Relaxed structures from a DFT study of Rh substituting for Al at the Σ3 (112)[1-10] symmetric tilt grain boundary in CsCl-type RhAl

They can include metastable forms and reference structures, such as a clean host or a free molecule. Learned potentials proposed many of the starting structures, and made any amorphous part.

A periodic cell (Al95Rh97), relaxed in r2SCAN with the first 24 atoms held:
192
Lattice="8.4246 5.159 0 -8.4246 5.159 0 0 0 29.5467" pbc="T T T"
Rh -2.107 2.631 0
Rh 2.106 2.631 0
Al -6.319 5.204 0
Al -2.106 5.204 0
Al 2.106 5.204 0
Al 6.318 5.204 0
Rh -2.106 7.79 0
Rh 2.106 7.79 0
Al 0 1.769 1.339
Al -4.212 6.928 1.339
Al 0 6.928 1.339
Al 4.212 6.928 1.339
Rh -4.213 4.329 1.374
Rh 0 4.329 1.374
Rh 4.213 4.329 1.374
Rh 0 9.488 1.374
Al 0 1.769 28.207
Rh -4.213 4.329 28.173
Rh 0 4.329 28.173
Rh 4.213 4.329 28.173
Al -4.212 6.928 28.207
Al 0 6.928 28.207
Al 4.212 6.928 28.207
Rh 0 9.488 28.173
Al -2.105 3.47 2.483
Al 2.107 3.469 2.482
Rh -6.317 6.063 2.51
Rh -2.105 6.063 2.51
Rh 2.107 6.063 2.509
Rh 6.32 6.064 2.509
Al -2.105 8.628 2.482
Al 2.107 8.629 2.483
Al 0.003 0.034 3.727
Al -4.21 5.194 3.73
Al 0.002 5.193 3.727
Al 4.215 5.193 3.726
Rh -4.211 2.609 3.774
Rh 0.002 2.608 3.775
Rh 4.214 2.608 3.776
Rh 0.001 7.767 3.775
Al 2.11 1.75 4.947
Al -2.103 1.751 4.944
Al -2.104 6.909 4.947
Al 2.108 6.91 4.944
Rh -6.315 4.337 4.955
Rh -2.104 4.337 4.955
Rh 2.109 4.334 4.953
Rh 6.321 4.334 4.953
Rh 0.005 0.89 6.174
Al -4.208 3.482 6.176
Al 0.005 3.477 6.175
Al 4.216 3.477 6.178
Rh 0.003 6.049 6.174
Rh -4.208 6.055 6.183
Rh 4.216 6.05 6.171
Al 0.003 8.636 6.175
Rh -2.101 2.621 7.376
Rh 2.113 2.616 7.387
Al -6.312 5.199 7.396
Al -2.102 5.199 7.396
Al 2.111 5.197 7.384
Al 6.323 5.197 7.383
Rh -2.103 7.775 7.387
Rh 2.111 7.78 7.376
Al 0.008 1.754 8.598
Rh 0.008 4.338 8.594
Rh 4.218 4.344 8.592
Rh -4.206 4.351 8.595
Al -4.206 6.924 8.637
Al 0.004 6.913 8.599
Al 4.218 6.921 8.595
Rh 0.004 9.497 8.594
Al -2.095 3.481 9.824
Al 2.121 3.476 9.831
Rh -6.318 6.053 9.83
Rh -2.093 6.054 9.83
Rh 2.112 6.066 9.789
Rh 6.326 6.065 9.789
Al -2.108 8.636 9.831
Al 2.109 8.64 9.824
Al 0.003 0.034 11.044
Rh -4.205 2.646 10.973
Rh 0.011 2.61 10.996
Rh 4.22 2.627 11.024
Al 0.011 5.193 11.044
Al 4.219 5.183 11.047
Rh 0.004 7.77 10.995
Al -4.205 5.209 11.06
Rh 2.105 4.354 12.21
Rh 6.334 4.353 12.212
Al -2.087 1.762 12.268
Al 2.157 1.798 12.346
Rh -6.325 4.315 12.258
Rh -2.084 4.313 12.259
Al 2.103 6.922 12.267
Al -2.14 6.956 12.344
Rh 4.221 6.146 13.318
Rh 0.002 0.873 13.397
Al 0.021 3.441 13.435
Al -4.205 3.472 13.428
Rh -4.202 6.018 13.418
Rh 0.016 6.033 13.397
Al -0.006 8.601 13.435
Rh 4.219 3.561 13.785
Al 2.172 5.052 14.722
Al 6.27 5.052 14.722
Rh -2.09 2.52 14.777
Al -6.312 5.088 14.774
Al -2.093 5.088 14.774
Rh 2.104 7.679 14.777
Rh 1.969 2.44 14.855
Rh -1.955 7.599 14.854
Rh -0.024 0.763 16.137
Al -4.205 3.326 16.105
Al -0.01 3.341 16.122
Al 4.22 3.292 16.11
Rh 0.041 5.923 16.136
Rh 4.221 5.925 16.095
Al 0.024 8.5 16.122
Rh -4.205 5.916 16.159
Al -2.107 1.64 17.241
Al 2.122 6.798 17.241
Al 2.099 1.636 17.259
Rh -6.315 4.207 17.295
Rh -2.095 4.208 17.294
Rh 2.118 4.213 17.294
Rh 6.321 4.213 17.293
Al -2.085 6.795 17.258
Al -4.206 5.086 18.502
Al 0.013 5.088 18.497
Al 4.219 5.086 18.481
Rh -4.206 7.671 18.545
Rh 4.219 7.662 18.535
Al 0.001 10.248 18.497
Rh 0.004 2.51 18.553
Rh 0.009 7.669 18.553
Al -2.1 3.385 19.716
Al 2.113 3.388 19.713
Rh -6.312 5.962 19.729
Rh -2.1 5.962 19.729
Rh 2.116 5.965 19.73
Rh 6.321 5.964 19.73
Al -2.101 8.546 19.713
Al 2.111 8.544 19.716
Al 0.004 1.672 20.948
Rh -4.207 4.255 20.944
Rh 0.007 4.259 20.948
Rh 4.217 4.257 20.945
Al -4.207 6.831 20.946
Al 0.006 6.83 20.948
Al 4.217 6.83 20.945
Rh 0.003 9.418 20.948
Rh -2.102 2.546 22.16
Rh 2.111 2.545 22.159
Al -6.315 5.125 22.158
Al -2.101 5.125 22.158
Al 2.111 5.125 22.157
Al 6.322 5.125 22.157
Rh -2.102 7.704 22.159
Rh 2.111 7.706 22.16
Rh 0.003 0.832 23.37
Al -4.209 3.418 23.37
Al 0.004 3.419 23.37
Al 4.216 3.419 23.368
Rh -4.209 5.99 23.369
Rh 0.004 5.991 23.37
Rh 4.216 5.991 23.369
Al 0.003 8.578 23.37
Al -2.104 1.705 24.601
Al 2.109 1.704 24.6
Rh -6.316 4.288 24.591
Rh -2.104 4.288 24.591
Rh 2.109 4.288 24.59
Rh 6.321 4.288 24.59
Al -2.104 6.864 24.6
Al 2.109 6.863 24.601
Al 0.002 0.003 25.819
Rh 0.002 2.576 25.77
Al -4.211 5.161 25.818
Al 0.002 5.161 25.819
Al 4.214 5.161 25.818
Rh -4.211 7.734 25.77
Rh 0.001 7.735 25.771
Rh 4.214 7.735 25.771
Rh -6.317 6.045 27.035
Rh -2.105 6.045 27.035
Rh 2.107 6.045 27.035
Rh 6.319 6.045 27.035
Al -2.106 3.452 27.066
Al 2.107 3.452 27.065
Al -2.105 8.611 27.065
Al 2.107 8.611 27.066

A slab (Al95Rh97), relaxed in r2SCAN with the first 24 atoms held:
192
Lattice="8.4246 5.159 0 -8.4246 5.159 0 0 0 41.01" pbc="T T F"
Rh -4.213 4.344 18.525
Rh 0 4.344 18.525
Rh 4.213 4.344 18.525
Rh 0 9.503 18.525
Al 0 1.785 18.557
Al -4.212 6.944 18.557
Al 0 6.944 18.557
Al 4.212 6.944 18.557
Rh -2.107 2.648 19.896
Rh 2.106 2.648 19.896
Al -6.319 5.22 19.896
Al -2.106 5.22 19.896
Al 2.106 5.22 19.896
Al 6.318 5.22 19.896
Rh -2.106 7.807 19.896
Rh 2.106 7.807 19.896
Al 0 1.784 21.236
Al -4.212 6.943 21.236
Al 0 6.943 21.236
Al 4.212 6.943 21.236
Rh -4.213 4.344 21.27
Rh 0 4.344 21.27
Rh 4.213 4.344 21.27
Rh 0 9.503 21.27
Al -0.02 3.447 6.531
Al 4.206 3.418 6.517
Al 0.005 8.606 6.533
Rh -0.051 0.877 6.595
Rh 4.207 5.857 6.575
Rh 0.039 6.036 6.596
Rh -4.219 6.097 6.598
Al -2.174 1.707 7.551
Al 2.077 1.69 7.563
Al -2.09 6.85 7.562
Al 2.163 6.865 7.551
Rh 2.079 4.227 7.674
Rh 6.333 4.228 7.675
Rh -6.335 4.263 7.69
Rh -2.102 4.263 7.69
Al -4.219 5.121 8.824
Rh -4.219 2.586 8.875
Rh -0.009 2.567 8.933
Al -8.408 5.149 8.857
Al -0.029 5.149 8.857
Al 4.206 5.157 8.854
Rh -4.219 7.725 8.929
Rh -0.004 7.725 8.933
Al -2.124 3.441 10.041
Al 2.111 8.601 10.04
Al 2.096 3.442 10.051
Rh -6.317 6.029 10.114
Rh -2.12 6.028 10.114
Rh 2.09 6.02 10.101
Rh 6.323 6.019 10.1
Al -2.109 8.6 10.052
Al 4.207 6.897 11.246
Al -0.005 1.721 11.301
Rh -4.218 4.313 11.314
Rh -0.011 4.303 11.311
Rh 4.206 4.307 11.304
Al -4.218 6.883 11.299
Al -0.007 6.88 11.301
Rh -0.001 9.462 11.311
Rh -2.115 2.598 12.522
Rh 2.101 2.601 12.528
Al -6.322 5.172 12.507
Al -2.113 5.172 12.507
Al 2.101 5.175 12.5
Al 6.314 5.175 12.5
Rh -2.112 7.759 12.528
Rh 2.103 7.757 12.522
Rh -0.005 0.875 13.727
Al -4.217 3.462 13.716
Al -0.007 3.462 13.72
Al 4.208 3.465 13.72
Rh -4.217 6.037 13.73
Rh -0.004 6.034 13.727
Rh 4.208 6.036 13.712
Al -0.002 8.621 13.72
Al -2.111 1.744 14.946
Rh -6.321 4.329 14.948
Rh -2.11 4.33 14.949
Rh 2.103 4.33 14.945
Rh 6.315 4.33 14.945
Al 2.104 6.903 14.946
Al 2.102 1.744 14.951
Al -2.109 6.903 14.951
Rh -4.214 2.607 16.121
Rh -0.002 2.608 16.125
Rh 4.21 2.609 16.126
Rh -0.002 7.767 16.124
Al -0.003 0.034 16.17
Al -4.215 5.193 16.17
Al -0.002 5.193 16.17
Al 4.21 5.194 16.164
Al -2.107 3.476 17.414
Al 2.105 3.477 17.413
Rh -6.32 6.07 17.389
Rh -2.107 6.07 17.389
Rh 2.105 6.07 17.387
Rh 6.317 6.07 17.387
Al -2.107 8.636 17.413
Al 2.105 8.635 17.414
Al -2.107 3.476 22.377
Al 2.105 3.476 22.377
Rh -6.32 6.069 22.407
Rh -2.107 6.069 22.407
Rh 2.105 6.07 22.406
Rh 6.317 6.07 22.407
Al -2.107 8.635 22.377
Al 2.105 8.635 22.378
Al -0.002 0.035 23.625
Al -4.215 5.193 23.625
Al -0.002 5.194 23.625
Al 4.21 5.193 23.624
Rh -4.214 2.608 23.673
Rh -0.002 2.609 23.671
Rh 4.21 2.608 23.671
Rh -0.002 7.768 23.671
Al -2.109 1.743 24.841
Al 2.103 1.743 24.841
Al -2.109 6.902 24.841
Al 2.103 6.902 24.842
Rh -6.322 4.327 24.852
Rh -2.109 4.327 24.852
Rh 2.103 4.328 24.85
Rh 6.315 4.328 24.85
Rh -0.005 0.881 26.071
Al -4.216 3.465 26.074
Al -0.004 3.466 26.075
Al 4.208 3.464 26.074
Rh -4.217 6.04 26.07
Rh -0.004 6.04 26.071
Rh 4.208 6.036 26.073
Al -0.004 8.625 26.075
Rh -2.111 2.597 27.281
Rh 2.101 2.598 27.278
Al -6.324 5.177 27.282
Al -2.111 5.177 27.282
Al 2.1 5.176 27.283
Al 6.314 5.176 27.283
Rh -2.112 7.757 27.278
Rh 2.1 7.755 27.281
Al -0.006 1.733 28.511
Rh -4.219 4.318 28.488
Rh -0.005 4.319 28.491
Rh 4.205 4.313 28.495
Al -4.218 6.89 28.509
Al -0.006 6.892 28.51
Al 4.206 6.887 28.499
Rh -0.008 9.478 28.491
Al -2.108 3.444 29.717
Al 2.099 3.44 29.716
Rh -6.328 6.023 29.697
Rh -2.111 6.023 29.697
Rh 2.099 6.023 29.705
Rh 6.31 6.023 29.704
Al -2.113 8.6 29.715
Al 2.094 8.603 29.716
Rh -0.004 2.583 30.91
Rh 4.205 2.582 30.912
Rh -0.012 7.743 30.91
Rh 4.204 7.742 30.894
Al -0.011 0.007 30.974
Al -4.22 5.166 30.963
Al -0.005 5.166 30.974
Al 4.204 5.156 30.968
Rh -6.343 4.294 32.096
Rh -2.098 4.293 32.096
Rh 2.092 4.29 32.094
Rh 6.317 4.29 32.094
Al -2.106 1.713 32.162
Al 2.096 1.714 32.159
Al -2.111 6.873 32.159
Al 2.09 6.872 32.163
Al -4.221 3.366 33.322
Rh 4.206 5.927 33.347
Rh -4.219 6.005 33.313
Rh -0.003 0.795 33.373
Rh -0.011 5.954 33.372
Al -0.037 3.387 33.496
Al 4.205 3.395 33.464
Al 0.022 8.545 33.496
Rh 2.09 2.588 34.429
Rh -2.104 7.747 34.428
Rh -2.16 2.529 34.454
Al 2.086 5.147 34.497
Al 6.323 5.147 34.497
Rh 2.145 7.686 34.456
Al -6.303 5.163 34.55
Al -2.134 5.164 34.553
Rh -4.217 4.272 35.494

A slab (Al95Rh97), relaxed in r2SCAN with the first 24 atoms held:
192
Lattice="8.4246 5.159 0 -8.4246 5.159 0 0 0 41.01" pbc="T T F"
Rh -4.213 4.344 18.525
Rh 0 4.344 18.525
Rh 4.213 4.344 18.525
Rh 0 9.503 18.525
Al 0 1.785 18.557
Al -4.212 6.944 18.557
Al 0 6.944 18.557
Al 4.212 6.944 18.557
Rh -2.107 2.648 19.896
Rh 2.106 2.648 19.896
Al -6.319 5.22 19.896
Al -2.106 5.22 19.896
Al 2.106 5.22 19.896
Al 6.318 5.22 19.896
Rh -2.106 7.807 19.896
Rh 2.106 7.807 19.896
Al 0 1.784 21.236
Al -4.212 6.943 21.236
Al 0 6.943 21.236
Al 4.212 6.943 21.236
Rh -4.213 4.344 21.27
Rh 0 4.344 21.27
Rh 4.213 4.344 21.27
Rh 0 9.503 21.27
Al -4.218 3.425 6.514
Al -0.006 3.425 6.514
Al 4.207 3.425 6.514
Al -0.006 8.584 6.514
Rh -0.006 0.836 6.589
Rh -4.218 5.995 6.589
Rh -0.006 5.995 6.589
Rh 4.207 5.995 6.589
Al -2.113 1.677 7.527
Al 2.1 1.677 7.527
Al -2.113 6.836 7.527
Al 2.1 6.836 7.527
Rh -6.324 4.233 7.653
Rh -2.112 4.233 7.653
Rh 2.1 4.233 7.653
Rh 6.313 4.233 7.653
Rh -0.007 2.571 8.916
Al -4.219 5.156 8.859
Al -0.007 5.156 8.859
Al 4.205 5.156 8.859
Al 8.417 5.156 8.859
Rh -4.22 7.73 8.916
Rh -0.007 7.73 8.916
Rh 4.205 7.73 8.916
Al -2.113 3.443 10.039
Al 2.099 3.443 10.039
Al -2.113 8.601 10.039
Al 2.099 8.601 10.039
Rh -6.326 6.026 10.102
Rh -2.113 6.026 10.102
Rh 2.099 6.026 10.102
Rh 6.311 6.026 10.102
Al -0.006 1.724 11.296
Rh -4.219 4.303 11.305
Rh -0.007 4.303 11.305
Rh 4.206 4.303 11.305
Al -4.219 6.883 11.296
Al -0.006 6.883 11.296
Al 4.206 6.883 11.296
Rh -0.007 9.462 11.305
Rh -2.112 2.602 12.523
Rh 2.1 2.602 12.523
Al -6.324 5.174 12.502
Al -2.112 5.174 12.502
Al 2.101 5.174 12.502
Al 6.313 5.174 12.502
Rh -2.112 7.761 12.523
Rh 2.1 7.761 12.523
Rh -0.005 0.876 13.722
Al -4.217 3.463 13.722
Al -0.005 3.463 13.722
Al 4.208 3.463 13.722
Rh -4.217 6.035 13.722
Rh -0.005 6.035 13.722
Rh 4.208 6.035 13.722
Al -0.005 8.622 13.722
Al -2.11 1.744 14.948
Al 2.103 1.744 14.948
Rh -6.322 4.33 14.946
Rh -2.11 4.33 14.946
Rh 2.103 4.33 14.946
Rh 6.315 4.331 14.946
Al -2.11 6.903 14.948
Al 2.103 6.903 14.948
Rh -4.215 2.608 16.123
Rh -0.002 2.607 16.123
Rh 4.21 2.608 16.123
Rh -0.002 7.766 16.123
Al -0.002 0.034 16.169
Al -4.215 5.193 16.169
Al -0.002 5.193 16.169
Al 4.21 5.193 16.169
Al -2.107 3.476 17.414
Al 2.105 3.476 17.414
Rh -6.32 6.069 17.387
Rh -2.108 6.069 17.387
Rh 2.105 6.069 17.387
Rh 6.317 6.07 17.387
Al -2.107 8.635 17.414
Al 2.105 8.635 17.414
Al -2.107 3.479 22.378
Al 2.106 3.478 22.377
Rh -6.319 6.072 22.406
Rh -2.107 6.072 22.406
Rh 2.105 6.072 22.406
Rh 6.318 6.072 22.406
Al -2.107 8.637 22.377
Al 2.106 8.638 22.378
Al -0.001 0.038 23.623
Al -4.214 5.199 23.627
Al -0.002 5.197 23.623
Al 4.21 5.198 23.624
Rh -4.214 2.614 23.671
Rh -0.002 2.613 23.67
Rh 4.211 2.613 23.672
Rh -0.001 7.772 23.671
Al -2.109 1.749 24.839
Al 2.104 1.748 24.841
Rh -6.321 4.335 24.85
Rh 2.103 4.332 24.849
Rh 6.316 4.332 24.849
Al -2.109 6.907 24.841
Al 2.104 6.908 24.839
Rh -2.109 4.335 24.85
Rh -0.003 0.887 26.067
Al -4.215 3.476 26.075
Al -0.003 3.472 26.073
Al 4.209 3.472 26.074
Rh -4.216 6.049 26.076
Rh -0.004 6.046 26.067
Rh 4.209 6.047 26.067
Al -0.003 8.631 26.073
Rh -2.11 2.607 27.272
Rh 2.103 2.603 27.279
Al -6.322 5.185 27.285
Al -2.111 5.185 27.285
Al 2.102 5.184 27.277
Al 6.314 5.184 27.277
Rh -2.111 7.761 27.279
Rh 2.102 7.766 27.272
Al -0.004 1.74 28.505
Rh -4.217 4.334 28.49
Rh -0.004 4.326 28.485
Rh 4.207 4.331 28.481
Al -4.217 6.908 28.536
Al -0.006 6.899 28.505
Al 4.208 6.907 28.507
Rh -0.006 9.485 28.485
Al 2.107 3.447 29.71
Al -2.111 3.453 29.708
Rh -6.328 6.03 29.707
Rh -2.107 6.03 29.708
Rh 2.099 6.037 29.681
Rh 6.316 6.036 29.681
Al -2.118 8.605 29.709
Al 2.1 8.612 29.708
Rh -4.218 2.623 30.89
Rh -0.01 2.586 30.901
Rh 4.207 2.612 30.929
Rh 0 7.745 30.9
Al -0.004 0.013 30.969
Al -4.218 5.195 30.992
Al -0.007 5.172 30.969
Al 4.207 5.165 30.959
Al -2.103 1.723 32.125
Rh -6.329 4.3 32.089
Rh -2.107 4.298 32.089
Rh 2.081 4.296 32.057
Rh 6.332 4.294 32.056
Al 2.092 6.883 32.125
Al 2.12 1.726 32.171
Al -2.129 6.884 32.17
Rh 4.206 6.079 33.258
Rh -0.045 0.771 33.366
Rh -4.215 5.946 33.404
Rh 0.034 5.93 33.366
Al -4.219 3.444 33.486
Al -0.003 3.387 33.456
Al -0.009 8.546 33.455
Rh 4.206 3.521 33.653
Rh 2.018 2.466 34.444
Rh -2.098 2.551 34.407
Rh -2.03 7.624 34.444
Rh 2.085 7.71 34.407
Al -6.368 5.109 34.506
Al -2.065 5.109 34.505
Al 2.229 5.072 34.461
Al 6.183 5.071 34.459

A slab (Al95Rh97), relaxed in r2SCAN with the first 24 atoms held:
192
Lattice="8.4246 5.159 0 -8.4246 5.159 0 0 0 41.01" pbc="T T F"
Rh -4.213 4.344 18.525
Rh 0 4.344 18.525
Rh 4.213 4.344 18.525
Rh 0 9.503 18.525
Al 0 1.785 18.557
Al -4.212 6.944 18.557
Al 0 6.944 18.557
Al 4.212 6.944 18.557
Rh -2.107 2.648 19.896
Rh 2.106 2.648 19.896
Al -6.319 5.22 19.896
Al -2.106 5.22 19.896
Al 2.106 5.22 19.896
Al 6.318 5.22 19.896
Rh -2.106 7.807 19.896
Rh 2.106 7.807 19.896
Al 0 1.784 21.236
Al -4.212 6.943 21.236
Al 0 6.943 21.236
Al 4.212 6.943 21.236
Rh -4.213 4.344 21.27
Rh 0 4.344 21.27
Rh 4.213 4.344 21.27
Rh 0 9.503 21.27
Rh -4.222 3.237 6.306
Al 4.207 3.326 6.478
Al -0.032 3.452 6.535
Rh 4.209 5.801 6.547
Al 0.019 8.611 6.535
Rh -0.045 0.879 6.597
Rh -4.22 5.962 6.604
Rh 0.033 6.038 6.597
Al -2.192 1.722 7.487
Al 2.089 1.68 7.542
Al -2.102 6.838 7.54
Al 2.181 6.88 7.485
Rh 2.099 4.215 7.656
Rh 6.315 4.215 7.657
Rh -6.301 4.252 7.687
Rh -2.136 4.251 7.686
Rh -0.013 2.576 8.923
Al -4.218 5.134 8.87
Al 4.207 5.147 8.857
Al -0.006 5.155 8.851
Al 8.419 5.156 8.852
Rh -4.218 7.718 8.917
Rh 0 7.734 8.923
Rh 4.206 7.739 8.919
Al -2.115 3.439 10.049
Al 2.096 3.439 10.039
Al -2.108 8.598 10.04
Al 2.102 8.598 10.049
Rh -6.33 6.026 10.108
Rh -2.106 6.025 10.107
Rh 2.094 6.02 10.094
Rh 6.319 6.02 10.094
Al -0.008 1.722 11.296
Rh -4.217 4.307 11.324
Rh -0.006 4.301 11.309
Rh 4.207 4.299 11.302
Al -4.218 6.878 11.295
Al -0.002 6.88 11.297
Al 4.207 6.882 11.277
Rh -0.005 9.461 11.31
Rh -2.111 2.597 12.527
Rh 2.101 2.596 12.523
Al -6.323 5.172 12.505
Al -2.11 5.171 12.506
Al 2.102 5.172 12.495
Al 6.312 5.172 12.495
Rh -2.112 7.755 12.523
Rh 2.102 7.757 12.526
Rh -0.005 0.873 13.725
Al -4.216 3.46 13.723
Al -0.004 3.46 13.72
Al 4.208 3.461 13.719
Rh -4.216 6.035 13.73
Rh -0.004 6.032 13.725
Rh 4.208 6.033 13.717
Al -0.004 8.619 13.72
Al -2.11 1.741 14.948
Al 2.103 1.743 14.949
Rh -6.322 4.328 14.95
Rh 2.103 4.328 14.944
Rh 6.315 4.328 14.944
Al -2.109 6.901 14.948
Al 2.104 6.9 14.948
Rh -2.108 4.328 14.95
Rh -4.214 2.606 16.124
Rh -0.002 2.607 16.124
Rh 4.211 2.608 16.125
Rh -0.002 7.765 16.124
Al -0.003 0.033 16.169
Al -4.214 5.193 16.17
Al -0.002 5.192 16.169
Al 4.21 5.192 16.166
Al -2.107 3.476 17.414
Al 2.106 3.476 17.413
Rh -6.32 6.069 17.389
Rh -2.107 6.069 17.39
Rh 2.105 6.069 17.388
Rh 6.317 6.069 17.387
Al -2.107 8.635 17.413
Al 2.105 8.635 17.414
Al -2.107 3.475 22.377
Al 2.105 3.475 22.377
Rh -6.32 6.069 22.406
Rh -2.107 6.069 22.406
Rh 2.105 6.069 22.406
Rh 6.317 6.069 22.406
Al -2.107 8.634 22.377
Al 2.105 8.634 22.377
Al -0.002 0.033 23.624
Al -4.215 5.192 23.624
Al -0.002 5.192 23.624
Al 4.21 5.192 23.625
Rh -4.214 2.607 23.671
Rh -0.002 2.607 23.671
Rh 4.21 2.607 23.671
Rh -0.002 7.766 23.671
Al -2.109 1.741 24.841
Al 2.103 1.741 24.841
Al -2.109 6.9 24.841
Al 2.103 6.9 24.841
Rh -6.321 4.325 24.851
Rh -2.109 4.325 24.851
Rh 2.103 4.325 24.851
Rh 6.315 4.325 24.851
Rh -0.004 0.878 26.07
Al -4.216 3.463 26.074
Al -0.004 3.463 26.074
Al 4.208 3.463 26.074
Rh -4.216 6.037 26.07
Rh -0.004 6.037 26.07
Rh 4.208 6.037 26.07
Al -0.004 8.622 26.074
Rh -2.111 2.593 27.28
Rh 2.101 2.593 27.28
Al -6.324 5.174 27.281
Al -2.111 5.174 27.281
Al 2.101 5.174 27.281
Al 6.313 5.174 27.281
Rh -2.111 7.752 27.28
Rh 2.101 7.752 27.28
Al -0.006 1.729 28.509
Rh -4.219 4.316 28.489
Rh -0.006 4.316 28.489
Rh 4.206 4.316 28.489
Al -4.218 6.888 28.509
Al -0.006 6.888 28.509
Al 4.206 6.888 28.509
Rh -0.006 9.475 28.489
Al -2.113 3.438 29.714
Al 2.099 3.438 29.713
Rh -6.325 6.018 29.702
Rh -2.113 6.018 29.702
Rh 2.099 6.018 29.702
Rh 6.312 6.018 29.702
Al -2.113 8.597 29.713
Al 2.099 8.597 29.713
Rh -0.008 2.581 30.906
Rh 4.205 2.581 30.906
Rh -0.008 7.74 30.906
Rh 4.205 7.74 30.906
Al -4.22 5.158 30.971
Al -0.007 5.158 30.971
Al 4.205 5.158 30.971
Al 8.417 5.158 30.971
Rh -6.326 4.286 32.092
Rh -2.114 4.286 32.092
Rh 2.098 4.286 32.092
Rh 6.311 4.286 32.092
Al 2.099 6.87 32.15
Al -2.114 1.711 32.15
Al 2.099 1.712 32.15
Al -2.114 6.87 32.15
Rh -0.006 0.789 33.356
Rh -4.218 5.948 33.356
Rh -0.006 5.948 33.356
Rh 4.207 5.948 33.356
Al -4.219 3.393 33.481
Al -0.007 3.393 33.481
Al 4.206 3.393 33.481
Al -0.006 8.552 33.481
Rh -2.112 2.552 34.419
Rh 2.1 2.552 34.419
Rh -2.112 7.711 34.419
Rh 2.1 7.711 34.419
Al -6.324 5.141 34.494
Al -2.112 5.141 34.494
Al 2.1 5.141 34.494
Al 6.313 5.141 34.494
